Relaxed structures from a DFT study of interstitial Mg at the threading edge (a-type) dislocation in GaN (P63mc)

They can include metastable forms and reference structures, such as a clean host or a free molecule. Learned potentials proposed many of the starting structures, and made any amorphous part.

The defect in the dipole's cell (Ga340MgN340, charge +1, net moment 1 μB), relaxed in r2SCAN:
681
Lattice="27.1075 0 -0.0001 1.6682 27.6389 -0.0003 0 0 10.3674" pbc="T T T"
Ga 19.434 0.186 0.008
Ga 22.793 0.184 0
Ga 16.026 0.362 0.011
Ga 12.638 0.553 0.007
Ga 5.906 0.709 0.001
Ga 9.26 0.713 0.004
Ga 21.122 2.894 0.001
Ga 17.808 2.954 0.003
Ga 14.446 3.116 0.003
Ga 11.042 3.322 0.001
Ga 7.591 3.476 0.001
Ga 18.034 8.442 0.002
Ga 21.157 8.379 0
Ga 14.949 8.582 0.001
Ga 19.639 11.186 0.005
Ga 22.708 11.153 0.001
Ga 16.605 11.329 0.004
Ga 13.616 11.534 -0.001
Ga 21.182 13.921 0.007
Ga 18.168 14.069 0.009
Ga 15.188 14.29 0.004
Ga 12.212 14.511 0
Ga 22.718 16.626 0.002
Ga 19.713 16.765 0.018
Ga 16.757 17.048 0.014
Ga 13.763 17.245 0.008
Ga 10.721 17.375 0.002
Ga 18.415 19.785 0.04
Ga 15.395 19.978 0.018
Ga 12.317 20.112 0.008
Ga 9.201 20.173 0
Ga 17.27 22.654 0.011
Ga 14.054 22.81 0.009
Ga 10.834 22.903 0.003
Ga 22.786 25.026 0.019
Ga 19.25 25.261 0.022
Ga 15.875 25.432 0.012
Ga 9.241 25.647 0.001
Ga 12.542 25.586 0.006
Ga 21.302 19.277 0.144
Ga 20.377 22.566 0.13
N 21.157 8.385 1.95
N 24.29 8.407 1.946
N 27.403 8.524 1.943
N 14.945 8.599 1.949
N 3.335 8.742 1.934
N 11.931 8.815 1.935
N 6.162 9.152 1.889
N 9.116 9.2 1.883
N 19.645 11.205 1.945
N 22.705 11.168 1.941
N 25.759 11.253 1.936
N 16.616 11.352 1.947
N 1.657 11.459 1.932
N 13.625 11.559 1.941
N 4.588 11.778 1.919
N 10.692 11.835 1.921
N 7.634 11.928 1.914
N 21.187 13.949 1.939
N 24.215 13.972 1.929
N 18.186 14.102 1.947
N 27.208 14.175 1.926
N 15.206 14.317 1.946
N 3.061 14.462 1.927
N 12.229 14.535 1.937
N 6.1 14.63 1.927
N 9.182 14.651 1.93
N 22.706 16.67 1.922
N 19.736 16.825 1.947
N 25.681 16.856 1.91
N 1.525 17.173 1.926
N 4.562 17.349 1.931
N 13.777 17.268 1.948
N 7.643 17.418 1.936
N 10.729 17.39 1.941
N 24.145 19.466 1.858
N 27.032 19.883 1.918
N 2.974 20.062 1.929
N 6.076 20.157 1.938
N 9.202 20.178 1.945
N 25.145 22.542 1.872
N 28.317 22.719 1.92
N 4.403 22.843 1.941
N 19.434 0.147 1.978
N 22.786 0.148 1.971
N 16.033 0.324 1.975
N 26.208 0.326 1.961
N 2.512 0.518 1.961
N 12.641 0.521 1.971
N 5.905 0.687 1.968
N 9.26 0.692 1.972
N 17.81 2.926 1.968
N 21.121 2.871 1.964
N 24.439 2.912 1.962
N 0.712 3.062 1.961
N 14.447 3.085 1.968
N 4.131 3.26 1.966
N 11.043 3.289 1.97
N 7.591 3.466 1.982
N 19.512 5.63 1.959
N 22.761 5.616 1.957
N 16.25 5.722 1.962
N 26.034 5.683 1.957
N 2.257 5.841 1.96
N 12.936 5.893 1.964
N 5.676 6.113 1.972
N 9.522 6.17 1.973
N 18.033 8.452 1.951
N 16.775 17.074 1.955
N 21.316 19.546 1.979
N 18.409 19.813 1.968
N 15.392 19.997 1.958
N 12.317 20.122 1.951
N 20.487 22.451 2.003
N 17.252 22.653 1.962
N 14.045 22.806 1.962
N 7.618 22.909 1.95
N 10.832 22.897 1.956
N 22.777 24.97 1.993
N 19.264 25.209 1.986
N 26.29 25.236 1.96
N 2.589 25.435 1.952
N 15.877 25.406 1.974
N 5.934 25.579 1.957
N 9.24 25.63 1.962
N 12.542 25.568 1.967
Ga 19.456 2.013 2.597
Ga 22.782 2.012 2.593
Ga 16.091 2.167 2.599
Ga 26.162 2.164 2.592
Ga 2.462 2.353 2.594
Ga 12.702 2.363 2.6
Ga 5.891 2.542 2.599
Ga 9.288 2.55 2.6
Ga 21.132 4.719 2.593
Ga 17.86 4.775 2.594
Ga 24.411 4.758 2.591
Ga 0.628 4.895 2.591
Ga 14.549 4.923 2.594
Ga 4.021 5.091 2.597
Ga 11.165 5.126 2.598
Ga 7.581 5.327 2.635
Ga 19.574 7.472 2.595
Ga 22.731 7.457 2.593
Ga 25.887 7.521 2.591
Ga 16.436 7.562 2.596
Ga 1.903 7.661 2.592
Ga 13.342 7.715 2.595
Ga 4.934 7.874 2.593
Ga 10.342 7.924 2.592
Ga 21.165 10.217 2.595
Ga 24.258 10.239 2.592
Ga 18.086 10.288 2.597
Ga 15.05 10.44 2.595
Ga 27.326 10.358 2.589
Ga 3.231 10.577 2.585
Ga 12.059 10.651 2.588
Ga 6.147 10.944 2.585
Ga 9.143 10.982 2.584
Ga 19.646 13.027 2.599
Ga 22.708 12.986 2.593
Ga 25.768 13.074 2.586
Ga 16.63 13.188 2.598
Ga 1.666 13.291 2.582
Ga 13.647 13.398 2.592
Ga 4.625 13.587 2.584
Ga 10.676 13.641 2.59
Ga 7.646 13.723 2.586
Ga 21.18 15.749 2.604
Ga 24.244 15.772 2.587
Ga 18.18 15.925 2.606
Ga 27.246 15.992 2.578
Ga 15.211 16.155 2.599
Ga 3.096 16.285 2.581
Ga 6.121 16.444 2.586
Ga 12.218 16.357 2.595
Ga 9.179 16.466 2.59
Ga 22.715 18.434 2.602
Ga 19.765 18.633 2.622
Ga 25.714 18.64 2.57
Ga 16.83 18.91 2.612
Ga 1.515 19.002 2.575
Ga 13.814 19.098 2.601
Ga 4.553 19.173 2.582
Ga 7.645 19.242 2.588
Ga 10.743 19.215 2.594
Ga 24.228 21.142 2.605
Ga 18.751 21.629 2.603
Ga 26.859 21.713 2.573
Ga 15.591 21.822 2.603
Ga 2.85 21.886 2.577
Ga 6.029 21.986 2.584
Ga 9.22 22.008 2.59
Ga 12.409 21.951 2.595
Ga 20.914 24.249 2.623
Ga 24.634 24.307 2.59
Ga 17.498 24.473 2.609
Ga 28.062 24.532 2.577
Ga 14.163 24.638 2.599
Ga 4.301 24.672 2.583
Ga 7.599 24.744 2.588
Ga 10.874 24.733 2.594
Ga 22.776 26.882 2.597
Ga 19.354 27.049 2.605
Ga 26.212 27.071 2.59
Ga 15.955 27.243 2.602
Ga 2.521 27.263 2.588
Ga 5.91 27.42 2.59
Ga 12.582 27.412 2.597
Ga 9.25 27.475 2.594
Ga 7.653 8.442 2.715
Mg 21.608 21.207 3.135
N 23.578 21.295 4.332
N 24.41 4.774 4.549
N 0.622 4.918 4.548
N 19.577 7.471 4.542
N 22.73 7.458 4.54
N 25.88 7.522 4.536
N 16.447 7.556 4.54
N 1.886 7.656 4.53
N 13.366 7.7 4.533
N 4.903 7.851 4.521
N 10.382 7.894 4.519
N 7.66 8.149 4.509
N 21.165 10.211 4.537
N 24.26 10.234 4.533
N 18.083 10.275 4.539
N 27.331 10.348 4.528
N 15.046 10.42 4.536
N 3.24 10.561 4.524
N 12.053 10.631 4.527
N 6.165 10.9 4.502
N 9.132 10.942 4.5
N 19.638 13.014 4.536
N 22.71 12.981 4.53
N 25.776 13.069 4.523
N 16.617 13.166 4.538
N 1.678 13.28 4.522
N 13.632 13.376 4.534
N 4.641 13.565 4.516
N 10.663 13.618 4.521
N 7.648 13.702 4.514
N 21.171 15.74 4.532
N 24.238 15.781 4.515
N 18.165 15.903 4.541
N 27.239 15.999 4.516
N 15.199 16.133 4.542
N 3.103 16.269 4.519
N 12.207 16.339 4.534
N 6.124 16.43 4.522
N 9.174 16.452 4.527
N 22.657 18.458 4.51
N 19.738 18.606 4.542
N 25.628 18.698 4.497
N 1.486 18.993 4.516
N 13.811 19.084 4.546
N 4.542 19.165 4.526
N 7.64 19.236 4.533
N 10.74 19.206 4.539
N 26.679 21.699 4.526
N 2.795 21.886 4.534
N 6.012 21.989 4.539
N 9.217 22.011 4.545
N 28.037 24.534 4.542
N 4.289 24.685 4.545
N 7.596 24.757 4.55
N 19.454 2.028 4.562
N 22.784 2.029 4.558
N 16.095 2.184 4.561
N 26.161 2.19 4.553
N 2.46 2.383 4.556
N 12.704 2.388 4.563
N 5.892 2.563 4.567
N 9.288 2.57 4.57
N 21.133 4.73 4.551
N 17.863 4.787 4.553
N 14.558 4.939 4.553
N 4.017 5.119 4.558
N 11.172 5.149 4.561
N 7.586 5.335 4.593
N 16.826 18.889 4.552
N 18.778 21.603 4.561
N 15.608 21.818 4.563
N 12.414 21.952 4.552
N 20.957 24.2 4.588
N 24.6 24.312 4.554
N 17.515 24.478 4.576
N 10.875 24.745 4.555
N 14.17 24.651 4.563
N 22.77 26.893 4.572
N 19.364 27.053 4.571
N 26.205 27.091 4.555
N 2.515 27.288 4.551
N 15.96 27.265 4.565
N 5.908 27.442 4.555
N 12.583 27.432 4.563
N 9.25 27.494 4.559
Ga 24.048 19.569 5.143
Ga 24.911 22.484 5.139
Ga 19.429 0.181 5.192
Ga 22.79 0.181 5.186
Ga 16.031 0.351 5.195
Ga 26.209 0.36 5.183
Ga 2.513 0.551 5.183
Ga 12.638 0.552 5.192
Ga 5.906 0.709 5.184
Ga 9.259 0.713 5.188
Ga 21.121 2.893 5.185
Ga 24.442 2.94 5.181
Ga 17.807 2.952 5.187
Ga 0.712 3.094 5.181
Ga 14.447 3.113 5.186
Ga 4.132 3.295 5.182
Ga 11.043 3.322 5.185
Ga 7.591 3.476 5.185
Ga 19.514 5.639 5.183
Ga 22.761 5.627 5.181
Ga 16.254 5.732 5.181
Ga 26.032 5.698 5.177
Ga 2.251 5.856 5.173
Ga 12.942 5.903 5.174
Ga 5.679 6.139 5.17
Ga 9.517 6.202 5.168
Ga 18.034 8.442 5.185
Ga 21.157 8.38 5.184
Ga 24.29 8.403 5.181
Ga 27.401 8.515 5.18
Ga 14.95 8.582 5.184
Ga 3.33 8.723 5.179
Ga 11.942 8.791 5.18
Ga 6.199 9.096 5.16
Ga 9.092 9.145 5.156
Ga 19.639 11.188 5.189
Ga 22.707 11.156 5.185
Ga 25.767 11.241 5.18
Ga 16.606 11.329 5.188
Ga 1.669 11.442 5.176
Ga 13.615 11.533 5.183
Ga 4.612 11.749 5.172
Ga 10.674 11.805 5.175
Ga 7.638 11.903 5.171
Ga 21.181 13.928 5.192
Ga 24.222 13.963 5.181
Ga 18.169 14.072 5.193
Ga 27.222 14.165 5.174
Ga 15.187 14.289 5.188
Ga 3.083 14.439 5.174
Ga 12.211 14.51 5.184
Ga 6.111 14.612 5.175
Ga 9.176 14.634 5.179
Ga 22.694 16.664 5.193
Ga 19.714 16.785 5.212
Ga 25.673 16.873 5.171
Ga 16.755 17.044 5.199
Ga 1.538 17.152 5.171
Ga 13.761 17.245 5.192
Ga 4.57 17.333 5.176
Ga 7.644 17.407 5.18
Ga 10.72 17.375 5.185
Ga 18.391 19.783 5.221
Ga 27.004 19.862 5.161
Ga 2.96 20.049 5.173
Ga 15.385 19.98 5.203
Ga 12.312 20.112 5.192
Ga 6.071 20.152 5.179
Ga 9.198 20.173 5.184
Ga 17.258 22.653 5.223
Ga 28.238 22.707 5.17
Ga 4.379 22.848 5.176
Ga 14.045 22.812 5.197
Ga 7.611 22.916 5.182
Ga 10.83 22.903 5.188
Ga 22.763 25.02 5.203
Ga 19.266 25.22 5.22
Ga 26.282 25.258 5.18
Ga 15.875 25.431 5.199
Ga 2.582 25.457 5.178
Ga 5.932 25.599 5.181
Ga 9.24 25.647 5.185
Ga 12.54 25.587 5.19
Ga 21.24 19.433 5.354
Ga 20.429 22.421 5.351
N 26.201 0.318 7.146
N 2.508 0.513 7.145
N 21.121 2.872 7.148
N 24.438 2.912 7.146
N 0.71 3.059 7.145
N 4.129 3.259 7.15
N 19.513 5.63 7.143
N 22.762 5.616 7.141
N 16.25 5.723 7.145
N 26.034 5.683 7.14
N 2.256 5.84 7.143
N 12.935 5.894 7.148
N 21.157 8.385 7.133
N 24.29 8.408 7.13
N 18.033 8.452 7.135
N 27.403 8.525 7.126
N 14.944 8.599 7.132
N 3.334 8.743 7.118
N 11.931 8.815 7.119
N 6.161 9.152 7.072
N 9.116 9.2 7.067
N 19.645 11.205 7.129
N 22.705 11.169 7.125
N 25.759 11.255 7.119
N 16.615 11.351 7.13
N 1.655 11.464 7.116
N 13.624 11.558 7.125
N 4.587 11.779 7.103
N 10.691 11.835 7.104
N 7.633 11.928 7.098
N 21.186 13.949 7.123
N 24.215 13.976 7.112
N 18.183 14.099 7.131
N 27.203 14.188 7.112
N 15.204 14.317 7.131
N 3.06 14.464 7.111
N 12.228 14.535 7.121
N 6.098 14.63 7.11
N 9.18 14.652 7.114
N 22.706 16.67 7.108
N 19.726 16.822 7.14
N 25.664 16.89 7.1
N 16.77 17.075 7.14
N 1.522 17.177 7.109
N 4.559 17.35 7.115
N 13.774 17.267 7.132
N 7.641 17.419 7.12
N 10.727 17.39 7.125
N 24.089 19.56 7.06
N 27.013 19.879 7.095
N 15.39 19.995 7.142
N 2.96 20.058 7.113
N 12.315 20.121 7.135
N 6.07 20.157 7.122
N 9.199 20.177 7.129
N 24.929 22.465 7.096
N 28.237 22.693 7.118
N 4.377 22.836 7.128
N 14.051 22.802 7.15
N 7.61 22.907 7.135
N 10.831 22.895 7.141
N 26.27 25.212 7.143
N 2.576 25.422 7.137
N 5.928 25.575 7.141
N 9.239 25.628 7.147
N 22.783 0.147 7.155
N 19.433 0.155 7.161
N 16.031 0.328 7.158
N 12.642 0.52 7.155
N 5.904 0.685 7.152
N 9.26 0.691 7.156
N 17.809 2.928 7.152
N 14.446 3.087 7.151
N 11.043 3.288 7.154
N 7.59 3.465 7.165
N 5.675 6.113 7.155
N 9.521 6.17 7.156
N 21.298 19.549 7.182
N 18.404 19.816 7.155
N 20.476 22.47 7.188
N 17.283 22.63 7.173
N 22.763 24.982 7.177
N 19.267 25.218 7.178
N 15.881 25.401 7.159
N 12.543 25.566 7.152
Ga 25.653 18.701 7.741
Ga 26.709 21.688 7.737
Ga 19.456 2.016 7.78
Ga 22.782 2.01 7.776
Ga 16.09 2.168 7.781
Ga 26.16 2.158 7.775
Ga 2.46 2.35 7.777
Ga 12.702 2.362 7.783
Ga 5.89 2.54 7.782
Ga 9.288 2.55 7.784
Ga 21.133 4.72 7.777
Ga 17.859 4.776 7.778
Ga 24.411 4.758 7.774
Ga 0.628 4.893 7.774
Ga 14.548 4.924 7.778
Ga 4.021 5.09 7.78
Ga 11.165 5.126 7.781
Ga 7.581 5.326 7.818
Ga 19.574 7.472 7.779
Ga 22.732 7.457 7.776
Ga 25.887 7.521 7.775
Ga 16.436 7.563 7.779
Ga 1.903 7.661 7.775
Ga 13.342 7.715 7.779
Ga 4.933 7.874 7.776
Ga 10.342 7.924 7.776
Ga 21.166 10.218 7.778
Ga 24.258 10.241 7.775
Ga 18.086 10.288 7.781
Ga 15.049 10.439 7.779
Ga 27.326 10.36 7.772
Ga 3.229 10.579 7.768
Ga 12.058 10.651 7.772
Ga 6.146 10.944 7.768
Ga 9.143 10.982 7.768
Ga 19.645 13.027 7.781
Ga 22.708 12.988 7.775
Ga 25.767 13.078 7.768
Ga 16.629 13.186 7.781
Ga 1.661 13.298 7.765
Ga 13.646 13.398 7.776
Ga 4.623 13.588 7.768
Ga 10.675 13.641 7.774
Ga 7.645 13.723 7.77
Ga 21.178 15.754 7.78
Ga 24.241 15.78 7.765
Ga 18.176 15.925 7.784
Ga 27.231 16.013 7.759
Ga 15.209 16.156 7.782
Ga 3.091 16.288 7.765
Ga 6.118 16.445 7.769
Ga 12.216 16.357 7.778
Ga 9.177 16.466 7.774
Ga 22.674 18.46 7.755
Ga 19.787 18.658 7.793
Ga 16.837 18.915 7.792
Ga 1.492 19.007 7.758
Ga 13.814 19.098 7.784
Ga 4.544 19.175 7.765
Ga 7.64 19.243 7.771
Ga 10.742 19.216 7.777
Ga 18.874 21.615 7.785
Ga 15.613 21.819 7.781
Ga 2.805 21.881 7.756
Ga 6.015 21.985 7.766
Ga 9.217 22.008 7.773
Ga 12.412 21.951 7.778
Ga 20.926 24.197 7.791
Ga 24.596 24.29 7.763
Ga 17.515 24.46 7.781
Ga 28.042 24.515 7.762
Ga 14.167 24.635 7.781
Ga 4.293 24.667 7.766
Ga 7.596 24.742 7.772
Ga 10.874 24.732 7.777
Ga 22.768 26.881 7.779
Ga 19.354 27.051 7.781
Ga 26.203 27.057 7.771
Ga 15.958 27.239 7.783
Ga 2.515 27.255 7.771
Ga 5.907 27.416 7.774
Ga 12.583 27.41 7.781
Ga 9.25 27.474 7.777
Ga 7.652 8.442 7.898
Ga 23.712 21.215 7.881
N 19.455 2.032 9.746
N 22.785 2.031 9.741
N 16.093 2.191 9.744
N 26.161 2.191 9.735
N 2.46 2.384 9.739
N 12.704 2.389 9.747
N 21.134 4.731 9.735
N 17.863 4.788 9.737
N 24.41 4.775 9.732
N 0.623 4.918 9.732
N 14.557 4.941 9.737
N 4.017 5.119 9.741
N 11.171 5.149 9.745
N 19.577 7.471 9.726
N 22.73 7.458 9.724
N 25.881 7.521 9.719
N 16.446 7.556 9.724
N 1.887 7.655 9.713
N 13.366 7.701 9.717
N 4.904 7.851 9.704
N 10.383 7.895 9.703
N 7.66 8.148 9.693
N 21.165 10.21 9.72
N 24.261 10.232 9.716
N 18.082 10.275 9.722
N 27.334 10.345 9.711
N 15.046 10.42 9.72
N 3.241 10.56 9.707
N 12.054 10.631 9.711
N 6.165 10.9 9.686
N 9.132 10.942 9.684
N 19.637 13.012 9.72
N 22.713 12.977 9.713
N 25.783 13.062 9.706
N 16.617 13.166 9.722
N 1.682 13.277 9.704
N 13.633 13.377 9.718
N 4.643 13.564 9.7
N 10.663 13.618 9.705
N 7.649 13.702 9.697
N 21.177 15.733 9.714
N 24.259 15.761 9.696
N 18.163 15.902 9.724
N 27.25 15.993 9.696
N 15.202 16.136 9.726
N 3.107 16.268 9.703
N 12.209 16.34 9.718
N 6.127 16.43 9.706
N 9.176 16.452 9.711
N 22.714 18.414 9.683
N 19.758 18.608 9.734
N 25.657 18.686 9.67
N 16.847 18.897 9.738
N 1.495 18.992 9.702
N 13.819 19.085 9.73
N 4.547 19.165 9.709
N 7.643 19.236 9.716
N 10.744 19.207 9.723
N 23.558 21.298 9.735
N 26.698 21.694 9.692
N 15.625 21.815 9.744
N 2.803 21.885 9.712
N 6.015 21.989 9.721
N 9.22 22.01 9.728
N 12.421 21.951 9.736
N 24.606 24.317 9.734
N 28.039 24.537 9.727
N 14.173 24.65 9.746
N 4.291 24.686 9.729
N 10.877 24.744 9.739
N 7.597 24.757 9.733
N 26.207 27.093 9.736
N 2.516 27.289 9.734
N 15.961 27.265 9.749
N 5.909 27.442 9.738
N 12.584 27.431 9.747
N 9.251 27.493 9.743
N 5.892 2.563 9.75
N 9.288 2.569 9.753
N 7.586 5.335 9.776
N 18.863 21.606 9.771
N 20.955 24.243 9.779
N 17.521 24.482 9.756
N 22.773 26.897 9.757
N 19.361 27.076 9.752
Ga 6.199 9.096 10.343
Ga 9.092 9.145 10.34
Ga 25.686 16.867 10.343
Ga 24.09 19.555 10.309
Ga 27.015 19.866 10.336
Ga 24.962 22.484 10.295
Ga 28.248 22.706 10.33
Ga 26.21 0.362 10.365
Ga 2.514 0.551 10.366
Ga 24.443 2.941 10.365
Ga 0.713 3.095 10.364
Ga 4.132 3.295 10.365
Ga 19.514 5.64 10.366
Ga 22.762 5.627 10.364
Ga 16.253 5.732 10.364
Ga 26.032 5.697 10.361
Ga 2.252 5.856 10.356
Ga 12.941 5.904 10.358
Ga 5.68 6.138 10.353
Ga 9.517 6.203 10.352
Ga 24.291 8.402 10.365
Ga 27.402 8.513 10.363
Ga 3.331 8.723 10.362
Ga 11.942 8.792 10.364
Ga 25.77 11.236 10.364
Ga 1.671 11.44 10.359
Ga 4.613 11.748 10.355
Ga 10.674 11.805 10.359
Ga 7.638 11.903 10.355
Ga 24.23 13.95 10.365
Ga 27.226 14.161 10.355
Ga 3.085 14.438 10.357
Ga 6.112 14.612 10.359
Ga 9.177 14.634 10.362
Ga 1.543 17.151 10.352
Ga 4.573 17.333 10.358
Ga 7.646 17.407 10.363
Ga 2.967 20.05 10.354
Ga 6.075 20.153 10.362
Ga 4.384 22.849 10.355
Ga 7.614 22.916 10.364
Ga 26.284 25.262 10.362
Ga 2.584 25.459 10.36
Ga 5.934 25.6 10.364
